Relaxed structures: R-3 ZnTiO3(0001) on R-3m Sb2Te3(0001)

3 cells of ZnTiO3(0001) on 4 of Sb2Te3(0001), with [01-10] along [1-210]; the film is strained by −2.5% and −2.5% in the plane and +2.3% along its normal. The learned potential PET-MAD placed the film on the substrate, for up to three pairs of terminations. DFT then relaxed up to 6 Å on each side of the interface, with the rest of the substrate held and the rest of the film rigid, and the same atoms of each slab alone.

The interface (72 O, 24 Sb, 36 Te, 24 Ti and 24 Zn atoms), relaxed in r2SCAN+rVV10:
180
Lattice="8.5641 0 0 -4.2821 7.4168 0 0 0 61.44" pbc="T T F"
Te 0.005 0 6.825
Te 4.287 0 6.825
Te -2.136 3.709 6.825
Te 2.146 3.709 6.825
Sb 2.145 1.239 8.517
Sb 6.427 1.239 8.517
Sb 0.004 4.948 8.517
Sb 4.286 4.948 8.517
Te 0.002 2.474 10.489
Te 4.284 2.474 10.489
Te -2.139 6.183 10.489
Te 2.143 6.183 10.489
Sb 0 0 12.456
Sb 4.282 0 12.456
Sb -2.141 3.708 12.456
Sb 2.141 3.708 12.456
Te 2.141 1.236 14.157
Te 6.423 1.236 14.157
Te 0 4.944 14.157
Te 4.282 4.944 14.157
Te 0 2.472 17.186
Te 4.282 2.472 17.186
Te -2.141 6.181 17.186
Te 2.141 6.181 17.186
Sb 0 0 18.887
Sb 4.282 0 18.887
Sb -2.141 3.708 18.887
Sb 2.141 3.708 18.887
Te 2.141 1.236 20.861
Te 6.423 1.236 20.861
Te 0 4.944 20.861
Te 4.282 4.944 20.861
Sb 0 2.472 22.835
Sb 4.282 2.472 22.835
Sb -2.141 6.181 22.835
Sb 2.141 6.181 22.835
Te 0 0 24.536
Te 4.282 0 24.536
Te -2.141 3.708 24.536
Te 2.141 3.708 24.536
Te 2.141 1.236 27.565
Te 6.423 1.236 27.565
Te 0 4.944 27.565
Te 4.282 4.944 27.565
Sb 0 2.472 29.266
Sb 4.282 2.472 29.266
Sb -2.141 6.181 29.266
Sb 2.141 6.181 29.266
Te 2.136 3.709 31.233
Te 6.397 3.715 31.248
Te 0.002 7.396 31.25
Te 0.014 0.023 31.251
Sb 2.049 1.19 33.211
Sb 4.389 4.882 33.2
Sb 0.016 5.04 33.211
Sb 6.421 1.232 33.297
Te -0.006 2.425 34.938
Te 4.32 2.51 34.934
Te 2.087 6.208 34.933
Te -2.149 6.179 34.956
Zn 0.732 1.238 37.473
Zn 5.045 3.683 37.467
Zn 0.768 6.196 37.464
O 2.285 0.298 37.918
O 7.713 0.349 37.917
O 5.072 0.593 37.921
O 6.605 2.758 37.917
O -0.821 5.321 37.919
O 5.081 5.497 37.92
O 3.44 2.863 37.997
O 0.823 3.039 37.992
O 2.282 5.217 37.996
Ti 3.6 1.235 38.827
Ti -0.667 3.712 38.824
Ti 3.611 6.17 38.825
Ti -2.1 6.177 39.246
Ti 6.463 1.233 39.252
Ti 2.182 3.707 39.318
O 4.984 1.93 40.166
O 2.321 2.057 40.2
O -0.757 2.167 40.163
O 0.683 4.409 40.201
O -1.97 4.544 40.152
O 3.539 4.652 40.201
O -3.58 6.882 40.152
O 2.319 7.021 40.165
O -0.752 7.108 40.153
Zn 0.744 1.228 41.087
Zn 5.046 3.7 41.087
Zn 0.755 6.189 41.086
Zn 3.607 1.235 41.751
Zn -0.669 3.707 41.75
Zn 3.61 6.175 41.751
O 5.116 0.284 42.647
O 2.036 0.403 42.649
O 7.961 0.539 42.648
O 0.834 2.757 42.647
O 6.318 2.875 42.649
O 3.679 3.011 42.648
O 5.116 5.229 42.647
O 2.036 5.348 42.649
O -0.603 5.484 42.648
Ti 6.465 1.233 43.496
Ti 2.183 3.705 43.496
Ti -2.099 6.178 43.496
Ti 0.756 1.233 44.041
Ti 5.038 3.706 44.041
Ti 0.756 6.178 44.041
O -0.741 1.926 44.889
O 5.185 2.063 44.888
O 2.103 2.182 44.889
O 3.541 4.398 44.889
O 0.903 4.535 44.888
O -2.179 4.654 44.889
O -0.741 6.871 44.889
O -3.379 7.007 44.888
O 2.103 7.127 44.889
Zn 3.609 1.233 45.79
Zn -0.673 3.705 45.79
Zn 3.609 6.177 45.79
Zn 6.465 1.233 46.461
Zn 2.183 3.706 46.461
Zn -2.1 6.178 46.461
O 7.971 0.284 47.361
O 4.891 0.403 47.362
O 2.252 0.539 47.361
O 3.689 2.757 47.361
O 0.608 2.875 47.362
O 6.534 3.011 47.361
O -0.593 5.229 47.361
O 4.891 5.348 47.362
O 2.252 5.484 47.361
Ti 0.755 1.233 48.209
Ti 5.037 3.705 48.209
Ti 0.755 6.178 48.209
Ti 3.61 1.233 48.754
Ti -0.672 3.706 48.754
Ti 3.61 6.178 48.754
O 2.114 1.926 49.602
O -0.525 2.063 49.601
O 4.958 2.182 49.602
O -2.168 4.398 49.602
O 3.757 4.535 49.601
O 0.676 4.654 49.602
O 2.114 6.871 49.602
O -0.525 7.007 49.601
O -3.606 7.127 49.602
Zn 6.465 1.233 50.511
Zn 2.183 3.705 50.511
Zn -2.099 6.177 50.511
Zn 0.757 1.234 51.156
Zn 5.039 3.706 51.156
Zn 0.757 6.178 51.156
O 2.257 0.3 52.077
O 7.764 0.402 52.077
O 5.1 0.527 52.075
O 6.539 2.772 52.077
O 3.482 2.874 52.077
O 0.818 2.999 52.075
O 2.257 5.245 52.077
O -0.8 5.346 52.077
O 5.1 5.471 52.075
Ti 3.613 1.233 52.969
Ti -0.669 3.705 52.969
Ti 3.613 6.178 52.969
Ti 6.468 1.233 53.441
Ti 2.186 3.705 53.441
Ti -2.096 6.177 53.441
O 4.983 1.878 54.313
O 2.365 2.097 54.31
O -0.793 2.193 54.31
O 0.701 4.351 54.313
O -1.917 4.569 54.31
O 3.489 4.665 54.31
O -3.581 6.823 54.313
O 2.365 7.041 54.31
O -0.793 7.138 54.31
Zn 0.758 1.231 54.605
Zn 5.04 3.703 54.605
Zn 0.758 6.175 54.605

The strained slab of R-3 ZnTiO3(0001) alone (72 O, 24 Ti and 24 Zn atoms), relaxed in r2SCAN+rVV10:
120
Lattice="8.5641 0 0 -4.2821 7.4168 0 0 0 30.24" pbc="T T F"
Zn 0.76 1.23 6.632
Zn 5.042 3.702 6.631
Zn 0.76 6.174 6.632
O 2.31 0.271 6.934
O 7.718 0.367 6.934
O 5.097 0.579 6.934
O 6.592 2.743 6.933
O 3.436 2.84 6.933
O 0.815 3.052 6.934
O 2.31 5.215 6.934
O -0.846 5.312 6.934
O 5.097 5.524 6.933
Ti 3.614 1.231 7.8
Ti -0.668 3.701 7.8
Ti 3.615 6.174 7.8
Ti 6.468 1.229 8.273
Ti 2.186 3.703 8.273
Ti -2.094 6.175 8.273
O 4.981 1.938 9.164
O 2.318 2.06 9.164
O -0.739 2.165 9.163
O 0.699 4.41 9.164
O -1.964 4.532 9.164
O 3.544 4.638 9.164
O -3.583 6.882 9.163
O 2.318 7.004 9.164
O -0.739 7.11 9.164
Zn 0.759 1.23 10.093
Zn 5.041 3.703 10.094
Zn 0.759 6.175 10.094
Zn 3.614 1.231 10.736
Zn -0.668 3.703 10.736
Zn 3.614 6.176 10.736
O 5.12 0.283 11.643
O 2.04 0.402 11.644
O 7.965 0.538 11.643
O 0.838 2.755 11.643
O 6.322 2.874 11.644
O 3.683 3.01 11.643
O 5.12 5.227 11.643
O 2.04 5.346 11.644
O -0.599 5.482 11.643
Ti 6.469 1.231 12.492
Ti 2.187 3.704 12.492
Ti -2.095 6.176 12.492
Ti 0.759 1.232 13.037
Ti 5.041 3.704 13.037
Ti 0.759 6.176 13.037
O -0.737 1.925 13.885
O 5.188 2.061 13.884
O 2.107 2.18 13.885
O 3.545 4.397 13.885
O 0.906 4.534 13.884
O -2.175 4.653 13.885
O -0.737 6.869 13.885
O -3.376 7.006 13.884
O 2.107 7.125 13.885
Zn 3.613 1.231 14.785
Zn -0.669 3.703 14.785
Zn 3.613 6.176 14.785
Zn 6.468 1.232 15.457
Zn 2.186 3.704 15.457
Zn -2.096 6.176 15.457
O 7.975 0.283 16.356
O 4.894 0.402 16.358
O 2.255 0.538 16.357
O 3.692 2.755 16.356
O 0.612 2.874 16.358
O 6.537 3.01 16.357
O -0.589 5.227 16.356
O 4.894 5.346 16.358
O 2.255 5.482 16.357
Ti 0.759 1.231 17.205
Ti 5.041 3.704 17.205
Ti 0.759 6.176 17.205
Ti 3.614 1.232 17.75
Ti -0.668 3.704 17.75
Ti 3.614 6.176 17.75
O 2.118 1.925 18.598
O -0.521 2.061 18.597
O 4.962 2.18 18.598
O -2.164 4.397 18.598
O 3.761 4.534 18.597
O 0.679 4.653 18.598
O 2.118 6.869 18.598
O -0.521 7.006 18.597
O -3.603 7.125 18.598
Zn 6.468 1.231 19.507
Zn 2.186 3.703 19.507
Zn -2.096 6.176 19.507
Zn 0.761 1.232 20.152
Zn 5.043 3.704 20.152
Zn 0.761 6.176 20.152
O 2.261 0.299 21.072
O 7.768 0.4 21.073
O 5.103 0.525 21.071
O 6.543 2.771 21.072
O 3.486 2.872 21.073
O 0.821 2.998 21.071
O 2.261 5.243 21.072
O -0.796 5.344 21.073
O 5.103 5.47 21.071
Ti 3.616 1.231 21.965
Ti -0.666 3.704 21.965
Ti 3.616 6.176 21.965
Ti 6.471 1.231 22.437
Ti 2.189 3.703 22.437
Ti -2.093 6.176 22.437
O 4.987 1.877 23.309
O 2.369 2.095 23.306
O -0.79 2.191 23.306
O 0.705 4.349 23.309
O -1.914 4.567 23.306
O 3.492 4.664 23.306
O -3.577 6.821 23.309
O 2.368 7.04 23.306
O -0.79 7.136 23.306
Zn 0.762 1.229 23.6
Zn 5.044 3.701 23.6
Zn 0.762 6.173 23.6
